Relaxed structures from a DFT study of the (-102) twin boundary in monoclinic ZrO2

They can include metastable forms and reference structures, such as a clean host or a free molecule. Learned potentials proposed many of the starting structures, and made any amorphous part.

One form of the boundary (96 O and 48 Zr atoms), relaxed in r2SCAN:
144
Lattice="5.2251 0 0 0 10.8016 0 0 0 30.2547" pbc="T T T"
O 3.959 0.261 0.026
O 3.879 5.661 0.026
O 1.769 2.221 0.277
O 0.844 7.622 0.277
Zr 2.835 3.872 0.891
Zr 5.003 9.273 0.891
Zr 2.396 0.644 1.611
Zr 0.217 6.045 1.611
O 3.475 2.295 2.226
O 4.363 7.696 2.226
O 1.266 4.237 2.471
O 3.961 4.772 2.54
O 1.346 9.637 2.471
O 3.877 10.173 2.54
O 0.841 1.309 2.763
O 1.772 6.71 2.763
Zr 5.032 2.971 3.415
Zr 2.806 8.372 3.415
Zr 2.432 5.111 4.08
Zr 0.18 10.512 4.08
O 4.393 1.38 4.711
O 3.445 6.78 4.711
O 1.443 3.364 4.971
O 1.169 8.765 4.971
O 3.953 3.86 5.061
O 3.885 9.261 5.061
O 1.753 0.529 5.263
O 0.859 5.929 5.263
Zr 2.995 2.029 6.013
Zr 4.843 7.429 6.013
Zr 0.416 4.386 6.569
Zr 2.197 9.787 6.569
O 3.599 0.29 7.21
O 4.239 5.691 7.21
O 1.74 2.994 7.576
O 4.353 2.994 7.552
O 0.872 8.395 7.576
O 3.485 8.395 7.552
O 0.987 0.29 7.918
O 1.626 5.691 7.918
Zr 3.028 4.386 8.558
Zr 4.809 9.787 8.558
Zr 0.383 2.029 9.114
Zr 2.23 7.429 9.114
O 4.366 0.529 9.864
O 3.472 5.929 9.864
O 1.341 3.86 10.067
O 1.272 9.261 10.067
O 4.056 3.364 10.156
O 3.782 8.765 10.156
O 1.78 1.38 10.416
O 0.832 6.78 10.416
Zr 5.045 5.111 11.048
Zr 2.793 10.512 11.048
Zr 2.419 2.971 11.712
Zr 0.193 8.372 11.712
O 3.453 1.309 12.364
O 4.384 6.71 12.364
O 1.348 4.772 12.587
O 1.264 10.173 12.587
O 3.879 4.237 12.657
O 3.959 9.637 12.657
O 0.862 2.295 12.901
O 1.75 7.696 12.901
Zr 5.008 0.644 13.516
Zr 2.829 6.045 13.516
Zr 0.222 3.872 14.236
Zr 2.39 9.273 14.236
O 4.381 2.221 14.85
O 3.456 7.622 14.85
O 1.347 0.261 15.102
O 1.266 5.661 15.102
O 3.959 5.14 15.153
O 3.879 10.541 15.153
O 1.769 3.18 15.405
O 0.844 8.581 15.405
Zr 2.835 1.529 16.019
Zr 5.003 6.929 16.019
Zr 2.396 4.757 16.738
Zr 0.217 10.157 16.738
O 3.475 3.105 17.353
O 4.363 8.506 17.353
O 1.266 1.164 17.598
O 1.346 6.565 17.598
O 3.961 0.629 17.668
O 3.877 6.03 17.668
O 0.841 4.092 17.89
O 1.772 9.493 17.89
Zr 5.032 2.43 18.542
Zr 2.806 7.831 18.542
Zr 2.432 0.29 19.207
Zr 0.18 5.691 19.207
O 4.393 4.021 19.839
O 3.445 9.422 19.839
O 1.443 2.037 20.098
O 1.169 7.437 20.098
O 3.953 1.54 20.188
O 3.885 6.941 20.188
O 1.753 4.872 20.39
O 0.859 10.273 20.39
Zr 2.995 3.372 21.141
Zr 4.843 8.773 21.141
Zr 0.416 1.014 21.697
Zr 2.197 6.415 21.697
O 3.599 5.111 22.337
O 4.239 10.512 22.337
O 1.74 2.407 22.703
O 4.353 2.407 22.679
O 0.872 7.808 22.703
O 3.485 7.808 22.679
O 0.987 5.111 23.045
O 1.626 10.512 23.045
Zr 3.028 1.014 23.685
Zr 4.809 6.415 23.685
Zr 0.383 3.372 24.241
Zr 2.23 8.773 24.241
O 4.366 4.872 24.992
O 3.472 10.273 24.992
O 1.341 1.54 25.194
O 1.272 6.941 25.194
O 4.056 2.037 25.284
O 3.782 7.437 25.284
O 1.78 4.021 25.543
O 0.832 9.422 25.543
Zr 5.045 0.29 26.175
Zr 2.793 5.691 26.175
Zr 2.419 2.43 26.84
Zr 0.193 7.831 26.84
O 3.453 4.092 27.492
O 4.384 9.493 27.492
O 1.348 0.629 27.715
O 1.264 6.03 27.715
O 3.879 1.164 27.784
O 3.959 6.565 27.784
O 0.862 3.105 28.029
O 1.75 8.506 28.029
Zr 5.008 4.757 28.644
Zr 2.829 10.157 28.644
Zr 0.222 1.529 29.363
Zr 2.39 6.929 29.363
O 4.381 3.18 29.978
O 3.456 8.581 29.978
O 1.347 5.14 30.229
O 1.266 10.541 30.229

One form of the boundary (104 O and 52 Zr atoms), relaxed in r2SCAN:
156
Lattice="5.2251 0 0 0 10.8016 0 0 -1.376 32.8584" pbc="T T T"
Zr 2.835 3.784 0.36
Zr 5.003 9.185 0.36
O 0.865 0.034 0.967
O 1.748 5.434 0.967
O 3.879 1.985 1.23
O 3.958 7.386 1.23
O 1.347 2.518 1.271
O 1.265 7.919 1.271
O 4.359 4.469 1.552
O 3.479 9.87 1.552
Zr 2.401 0.727 2.155
Zr 0.211 6.128 2.155
Zr 5.016 2.87 2.859
Zr 2.822 8.271 2.859
O 0.858 4.524 3.48
O 1.754 9.925 3.48
O 3.973 1.095 3.725
O 3.864 6.496 3.725
O 1.286 1.623 3.777
O 1.327 7.024 3.777
O 3.497 3.576 4.07
O 4.341 8.976 4.07
Zr 0.228 -0.163 4.632
Zr 2.385 5.238 4.632
Zr 2.897 2.02 5.413
Zr 4.941 7.421 5.413
O 1.823 3.644 6.036
O 0.79 9.045 6.036
O 3.901 0.165 6.176
O 3.937 5.566 6.176
O 1.39 0.697 6.265
O 1.223 6.098 6.265
O 4.52 2.549 6.556
O 3.318 7.95 6.556
Zr 0.133 4.353 7.02
Zr 2.48 9.754 7.02
Zr 5.132 0.778 7.937
Zr 2.706 6.178 7.937
O 3.814 4.472 8.497
O 4.024 9.873 8.497
O 1.574 -0.274 8.837
O 1.039 5.127 8.837
O 1.05 2.314 8.883
O 1.563 7.715 8.883
O 3.834 1.79 9.119
O 4.003 7.191 9.119
Zr 4.916 3.489 9.929
Zr 2.922 8.89 9.929
Zr 2.304 1.43 10.401
Zr 0.308 6.831 10.401
O 3.375 -0.247 11.14
O 4.463 5.154 11.14
O 1.32 3.19 11.385
O 1.292 8.591 11.385
O 3.789 2.669 11.512
O 4.049 8.07 11.512
O 0.776 0.705 11.641
O 1.836 6.106 11.641
Zr 2.847 4.476 12.324
Zr 4.991 9.877 12.324
Zr 0.219 2.281 13.035
Zr 2.393 7.681 13.035
O 4.377 0.632 13.663
O 3.461 6.033 13.663
O 1.29 4.086 13.891
O 1.323 9.486 13.891
O 3.988 3.556 13.972
O 3.85 8.957 13.972
O 1.759 1.595 14.198
O 0.853 6.996 14.198
Zr 2.82 -0.061 14.824
Zr 5.018 5.34 14.824
Zr 2.401 3.183 15.533
Zr 0.211 8.584 15.533
O 3.46 1.526 16.156
O 4.378 6.927 16.156
O 1.265 -0.424 16.398
O 1.348 4.977 16.398
O 3.877 4.449 16.461
O 3.961 9.85 16.461
O 0.847 2.499 16.703
O 1.765 7.9 16.703
Zr 5.014 0.842 17.326
Zr 2.824 6.243 17.326
Zr 0.207 4.086 18.034
Zr 2.405 9.487 18.034
O 4.372 2.43 18.661
O 3.466 7.831 18.661
O 1.375 0.469 18.886
O 1.238 5.87 18.886
O 3.902 -0.061 18.967
O 3.935 5.34 18.967
O 1.764 3.393 19.196
O 0.848 8.794 19.196
Zr 2.832 1.744 19.823
Zr 5.006 7.145 19.823
Zr 0.234 -0.451 20.535
Zr 2.378 4.949 20.535
O 3.389 3.319 21.218
O 4.449 8.72 21.218
O 1.176 1.356 21.346
O 1.436 6.757 21.346
O 3.933 0.835 21.474
O 3.905 6.235 21.474
O 0.762 4.271 21.718
O 1.85 9.672 21.718
Zr 4.917 2.595 22.457
Zr 2.921 7.995 22.457
Zr 2.303 0.536 22.93
Zr 0.309 5.936 22.93
O 1.222 2.235 23.739
O 1.391 7.636 23.739
O 3.663 1.711 23.976
O 4.186 4.298 24.021
O 4.175 7.112 23.976
O 3.651 9.699 24.021
O 1.201 -0.447 24.362
O 1.411 4.954 24.362
Zr 2.519 3.247 24.922
Zr 0.094 8.648 24.922
Zr 2.745 -0.328 25.838
Zr 5.092 5.073 25.838
O 1.908 1.476 26.302
O 0.705 6.876 26.302
O 4.002 3.328 26.593
O 3.835 8.729 26.593
O 1.289 3.86 26.683
O 1.324 9.261 26.683
O 4.435 0.381 26.823
O 3.403 5.781 26.823
Zr 0.285 2.005 27.445
Zr 2.328 7.406 27.445
Zr 2.841 4.188 28.227
Zr 4.997 9.589 28.227
O 0.884 0.449 28.789
O 1.728 5.85 28.789
O 3.898 2.402 29.081
O 1.361 2.93 29.133
O 3.94 7.803 29.081
O 1.252 8.33 29.133
O 3.471 -0.5 29.379
O 4.367 4.901 29.379
Zr 2.403 1.155 30
Zr 0.209 6.556 30
Zr 5.014 3.297 30.703
Zr 2.824 8.698 30.703
O 1.746 -0.444 31.306
O 0.866 4.956 31.306
O 3.96 1.506 31.587
O 1.267 2.04 31.629
O 3.878 6.907 31.587
O 1.346 7.441 31.629
O 3.477 3.991 31.891
O 4.361 9.392 31.891
Zr 0.222 0.24 32.498
Zr 2.39 5.641 32.498

One form of the boundary (96 O and 48 Zr atoms), relaxed in r2SCAN:
144
Lattice="5.2251 0 0 0 10.8016 0 0 3.1986 30.7084" pbc="T T T"
Zr 2.385 3.784 0.372
Zr 0.227 9.185 0.372
O 3.555 5.422 0.882
O 4.283 10.822 0.882
O 1.334 1.984 1.267
O 3.885 2.511 1.251
O 1.279 7.385 1.267
O 3.953 7.912 1.251
O 0.949 4.478 1.651
O 1.664 9.878 1.651
Zr 2.835 0.717 2.156
Zr 5.003 6.118 2.156
Zr 0.205 2.866 2.883
Zr 2.407 8.267 2.883
O 4.263 4.503 3.381
O 3.575 9.904 3.381
O 1.271 1.092 3.794
O 3.935 1.602 3.769
O 1.342 6.493 3.794
O 3.902 7.002 3.769
O 1.593 3.594 4.214
O 1.02 8.995 4.214
Zr 2.848 5.227 4.658
Zr 4.989 10.627 4.658
Zr 2.298 2.01 5.461
Zr 0.315 7.411 5.461
O 3.529 3.58 5.869
O 4.309 8.981 5.869
O 3.815 0.696 6.285
O 1.379 5.542 6.289
O 4.023 6.097 6.285
O 1.233 10.943 6.289
O 0.784 2.567 6.758
O 1.829 7.968 6.758
Zr 5.074 4.349 6.997
Zr 2.764 9.75 6.997
Zr 2.487 6.147 8.09
Zr 0.125 11.548 8.09
O 3.71 4.5 8.514
O 4.128 9.901 8.514
O 0.939 4.939 8.886
O 1.674 10.34 8.886
O 3.901 1.876 9.149
O 3.936 7.277 9.149
O 1.128 2.089 9.297
O 1.485 7.489 9.297
Zr 4.983 3.499 9.995
Zr 2.855 8.899 9.995
Zr 2.463 1.459 10.655
Zr 0.15 6.859 10.655
O 4.358 5.14 11.188
O 3.48 10.541 11.188
O 3.852 2.689 11.645
O 1.334 3.25 11.58
O 3.986 8.09 11.645
O 1.279 8.651 11.58
O 1.708 6.116 11.885
O 0.905 11.516 11.885
Zr 2.831 4.513 12.479
Zr 5.007 9.914 12.479
Zr 0.24 2.319 13.199
Zr 2.373 7.72 13.199
O 3.522 6.082 13.753
O 4.315 11.483 13.753
O 3.976 3.596 14.116
O 1.292 4.118 14.088
O 3.862 8.997 14.116
O 1.321 9.519 14.088
O 1.712 1.627 14.431
O 0.901 7.027 14.431
Zr 5.015 5.374 14.994
Zr 2.822 10.775 14.994
Zr 2.403 3.225 15.715
Zr 0.21 8.626 15.715
O 4.324 6.973 16.277
O 3.513 12.374 16.277
O 3.904 4.482 16.621
O 1.364 5.003 16.592
O 3.934 9.882 16.621
O 1.249 10.404 16.592
O 0.91 2.517 16.955
O 1.703 7.918 16.955
Zr 2.853 6.28 17.51
Zr 4.985 11.681 17.51
Zr 0.218 4.087 18.23
Zr 2.394 9.487 18.23
O 4.32 2.484 18.823
O 3.517 7.885 18.823
O 3.947 5.349 19.129
O 1.24 5.91 19.064
O 3.891 10.75 19.129
O 1.373 11.311 19.064
O 1.745 3.459 19.521
O 0.867 8.86 19.521
Zr 5.075 7.141 20.053
Zr 2.762 12.542 20.053
Zr 2.37 5.101 20.714
Zr 0.242 10.502 20.714
O 3.74 6.511 21.412
O 4.098 11.912 21.412
O 1.289 6.723 21.559
O 1.324 12.124 21.559
O 3.551 3.66 21.822
O 4.286 9.061 21.822
O 1.097 4.099 22.194
O 1.516 9.5 22.194
Zr 5.1 2.452 22.618
Zr 2.738 7.853 22.618
Zr 2.462 4.25 23.711
Zr 0.151 9.651 23.711
O 3.396 6.033 23.951
O 4.441 11.433 23.951
O 3.992 3.057 24.419
O 1.202 7.903 24.424
O 3.846 8.458 24.419
O 1.41 13.304 24.424
O 0.916 5.019 24.84
O 1.696 10.42 24.84
Zr 4.91 6.589 25.247
Zr 2.927 11.99 25.247
Zr 0.236 3.373 26.05
Zr 2.377 8.774 26.05
O 4.205 5.005 26.495
O 3.632 10.406 26.495
O 1.323 6.998 26.939
O 3.883 7.507 26.914
O 1.29 12.399 26.939
O 3.954 12.908 26.914
O 1.651 4.096 27.327
O 0.962 9.497 27.327
Zr 2.818 5.733 27.825
Zr 5.02 11.134 27.825
Zr 0.222 7.882 28.552
Zr 2.39 13.283 28.552
O 3.562 4.122 29.057
O 4.276 9.523 29.057
O 3.946 6.616 29.441
O 3.892 12.016 29.441
O 1.272 6.088 29.457
O 1.341 11.489 29.457
O 0.943 3.178 29.826
O 1.67 8.579 29.826
Zr 4.998 4.815 30.336
Zr 2.84 10.216 30.336

The cleaved cell (96 O and 48 Zr atoms), relaxed in r2SCAN:
144
Lattice="5.2251 0 0 0 10.8016 0 0 0 43.2547" pbc="T T F"
O 0.533 0.723 6.723
O 4.235 3.354 6.662
O 2.08 6.124 6.723
O 3.603 8.755 6.662
Zr 2.912 4.519 7.533
Zr 4.926 9.92 7.533
Zr 0.028 2.185 7.969
Zr 2.585 7.585 7.969
O 4.04 0.603 8.579
O 3.798 6.004 8.579
O 1.291 3.893 8.746
O 1.322 9.294 8.746
O 3.931 3.459 9.216
O 3.907 8.859 9.216
O 1.569 1.398 9.383
O 1.044 6.799 9.383
Zr 5.098 5.164 9.971
Zr 2.74 10.565 9.971
Zr 2.368 2.922 10.587
Zr 0.245 8.323 10.587
O 3.476 1.323 11.207
O 4.362 6.724 11.207
O 1.373 4.712 11.453
O 1.24 10.113 11.453
O 3.904 4.263 11.619
O 3.934 9.663 11.619
O 0.866 2.247 11.878
O 1.747 7.648 11.878
Zr 4.99 0.594 12.458
Zr 2.848 5.995 12.458
Zr 0.21 3.818 13.147
Zr 2.403 9.219 13.147
O 4.336 2.181 13.754
O 3.502 7.582 13.754
O 1.338 0.21 14
O 1.275 5.611 14
O 3.963 5.102 14.105
O 3.875 10.502 14.105
O 1.744 3.129 14.36
O 0.869 8.53 14.36
Zr 2.822 1.48 14.958
Zr 5.016 6.881 14.958
Zr 2.394 4.701 15.667
Zr 0.219 10.102 15.667
O 3.481 3.056 16.281
O 4.358 8.457 16.281
O 1.263 1.106 16.524
O 1.35 6.507 16.524
O 3.959 0.58 16.607
O 3.879 5.981 16.607
O 0.845 4.038 16.833
O 1.768 9.439 16.833
Zr 5.03 2.375 17.479
Zr 2.808 7.775 17.479
Zr 2.433 0.232 18.141
Zr 0.18 5.633 18.141
O 4.389 3.966 18.773
O 3.449 9.367 18.773
O 1.442 1.977 19.029
O 1.171 7.378 19.029
O 3.954 1.485 19.127
O 3.884 6.886 19.127
O 1.751 4.814 19.33
O 0.862 10.214 19.33
Zr 2.995 3.316 20.079
Zr 4.843 8.717 20.079
Zr 0.415 0.957 20.631
Zr 2.198 6.358 20.631
O 3.599 5.053 21.272
O 4.239 10.453 21.272
O 1.739 2.349 21.636
O 4.352 2.349 21.619
O 0.874 7.75 21.636
O 3.486 7.75 21.619
O 0.987 5.053 21.983
O 1.626 10.453 21.983
Zr 3.027 0.957 22.624
Zr 4.811 6.358 22.624
Zr 0.382 3.316 23.176
Zr 2.231 8.717 23.176
O 4.363 4.814 23.925
O 3.475 10.214 23.925
O 1.342 1.485 24.128
O 1.271 6.886 24.128
O 4.055 1.977 24.225
O 3.783 7.378 24.225
O 1.777 3.966 24.482
O 0.836 9.367 24.482
Zr 5.045 0.232 25.114
Zr 2.793 5.633 25.114
Zr 2.418 2.375 25.776
Zr 0.195 7.775 25.776
O 3.457 4.038 26.422
O 4.381 9.439 26.422
O 1.346 0.58 26.648
O 1.267 5.981 26.648
O 3.876 1.106 26.731
O 3.962 6.507 26.731
O 0.868 3.056 26.973
O 1.745 8.457 26.973
Zr 5.007 4.701 27.588
Zr 2.831 10.102 27.588
Zr 0.21 1.48 28.297
Zr 2.403 6.881 28.297
O 4.357 3.129 28.895
O 3.481 8.53 28.895
O 1.35 5.102 29.149
O 1.263 10.502 29.149
O 3.95 0.21 29.254
O 3.888 5.611 29.254
O 1.724 2.181 29.501
O 0.889 7.582 29.501
Zr 2.822 3.818 30.108
Zr 5.016 9.219 30.108
Zr 2.377 0.594 30.796
Zr 0.236 5.995 30.796
O 3.478 2.247 31.376
O 4.36 7.648 31.376
O 1.291 4.263 31.636
O 1.322 9.663 31.636
O 3.986 4.712 31.801
O 3.853 10.113 31.801
O 0.863 1.323 32.048
O 1.749 6.724 32.048
Zr 4.981 2.922 32.668
Zr 2.857 8.323 32.668
Zr 2.485 5.164 33.284
Zr 0.128 10.565 33.284
O 4.181 1.398 33.872
O 3.657 6.799 33.872
O 1.319 3.459 34.039
O 1.294 8.859 34.039
O 3.903 3.893 34.508
O 3.935 9.294 34.508
O 1.428 0.603 34.675
O 1.185 6.004 34.675
Zr 2.64 2.185 35.286
Zr 5.198 7.585 35.286
Zr 0.299 4.519 35.722
Zr 2.314 9.92 35.722
O 3.146 0.723 36.532
O 4.692 6.124 36.532
O 1.623 3.354 36.593
O 0.99 8.755 36.593

The cleaved cell (96 O and 48 Zr atoms), relaxed in r2SCAN:
144
Lattice="5.2251 0 0 0 10.8016 0 0 0 43.2547" pbc="T T F"
O 0.493 0.492 6.629
O 1.49 3.078 6.621
O 3.536 8.643 6.693
O 1.896 6.127 6.787
Zr 2.588 4.429 7.476
Zr 4.904 9.78 7.532
Zr 0.392 2.023 7.911
Zr 2.53 7.543 8.045
O 4.112 0.489 8.583
O 4.126 3.414 8.567
O 3.631 5.964 8.688
O 1.32 9.274 8.825
O 1.42 3.986 9.097
O 3.891 8.774 9.267
O 1.642 1.376 9.36
O 0.952 6.808 9.4
Zr 5.056 5.17 9.864
Zr 2.813 10.515 9.957
Zr 0.234 8.329 10.642
Zr 2.372 2.925 10.671
O 3.562 1.315 11.141
O 4.404 6.694 11.292
O 3.912 4.189 11.426
O 1.263 10.134 11.483
O 1.363 4.731 11.57
O 3.954 9.655 11.644
O 0.942 2.238 11.896
O 1.78 7.671 11.876
Zr 2.838 6.012 12.422
Zr 5.001 0.593 12.456
Zr 0.226 3.856 13.147
Zr 2.405 9.242 13.171
O 4.297 2.207 13.68
O 3.463 7.593 13.797
O 1.343 0.238 14.022
O 3.948 5.098 14.034
O 1.264 5.641 14.044
O 3.883 10.529 14.108
O 0.843 8.563 14.347
O 1.704 3.15 14.379
Zr 2.832 1.513 14.949
Zr 5.008 6.909 14.944
Zr 2.387 4.739 15.664
Zr 0.22 10.133 15.678
O 3.513 3.092 16.239
O 4.372 8.484 16.297
O 1.268 1.141 16.533
O 1.351 6.543 16.536
O 3.96 0.615 16.602
O 3.885 6.002 16.582
O 1.78 9.472 16.826
O 0.872 4.069 16.854
Zr 5.033 2.41 17.475
Zr 2.811 7.808 17.473
Zr 2.436 0.268 18.143
Zr 0.185 5.67 18.141
O 4.371 4.004 18.752
O 3.447 9.401 18.776
O 1.447 2.015 19.034
O 1.17 7.417 19.036
O 3.959 1.522 19.121
O 3.883 6.918 19.116
O 1.737 4.849 19.343
O 0.861 10.253 19.326
Zr 2.997 3.354 20.077
Zr 4.845 8.752 20.075
Zr 0.418 0.994 20.633
Zr 2.198 6.396 20.632
O 3.609 5.093 21.26
O 4.24 10.493 21.273
O 1.74 2.389 21.641
O 4.353 2.389 21.613
O 0.877 7.789 21.641
O 3.489 7.789 21.613
O 0.997 5.093 21.995
O 1.628 10.493 21.982
Zr 3.03 0.994 22.622
Zr 4.811 6.396 22.622
Zr 0.385 3.354 23.178
Zr 2.232 8.752 23.179
O 4.349 4.849 23.911
O 3.474 10.253 23.929
O 1.346 1.522 24.134
O 1.271 6.918 24.139
O 4.06 2.015 24.22
O 3.783 7.417 24.219
O 1.759 4.004 24.503
O 0.834 9.401 24.479
Zr 5.048 0.268 25.111
Zr 2.797 5.67 25.114
Zr 2.421 2.41 25.78
Zr 0.199 7.808 25.781
O 3.484 4.069 26.401
O 4.392 9.472 26.429
O 1.347 0.615 26.653
O 3.88 1.141 26.722
O 1.273 6.002 26.672
O 3.964 6.543 26.718
O 0.9 3.092 27.015
O 1.759 8.484 26.958
Zr 5 4.739 27.591
Zr 2.833 10.133 27.577
Zr 0.22 1.513 28.305
Zr 2.395 6.909 28.311
O 4.316 3.15 28.876
O 3.456 8.563 28.908
O 1.27 10.529 29.147
O 3.955 0.238 29.233
O 1.335 5.098 29.221
O 3.877 5.641 29.211
O 0.85 7.593 29.458
O 1.684 2.207 29.574
Zr 2.839 3.856 30.107
Zr 5.017 9.242 30.084
Zr 2.388 0.593 30.798
Zr 0.226 6.012 30.833
O 3.554 2.238 31.359
O 4.393 7.671 31.379
O 1.341 9.655 31.611
O 3.976 4.731 31.685
O 1.3 4.189 31.829
O 3.876 10.134 31.771
O 1.791 6.694 31.963
O 0.949 1.315 32.114
Zr 4.985 2.925 32.583
Zr 2.847 8.329 32.613
Zr 0.201 10.515 33.298
Zr 2.443 5.17 33.391
O 4.254 1.376 33.895
O 3.564 6.808 33.855
O 1.278 8.774 33.988
O 4.033 3.986 34.157
O 3.933 9.274 34.43
O 1.018 5.964 34.567
O 1.499 0.489 34.671
O 1.513 3.414 34.688
Zr 5.143 7.543 35.209
Zr 3.005 2.023 35.343
Zr 2.292 9.78 35.723
Zr 5.201 4.429 35.779
O 4.509 6.127 36.468
O 3.105 0.492 36.626
O 4.103 3.078 36.633
O 0.923 8.643 36.562
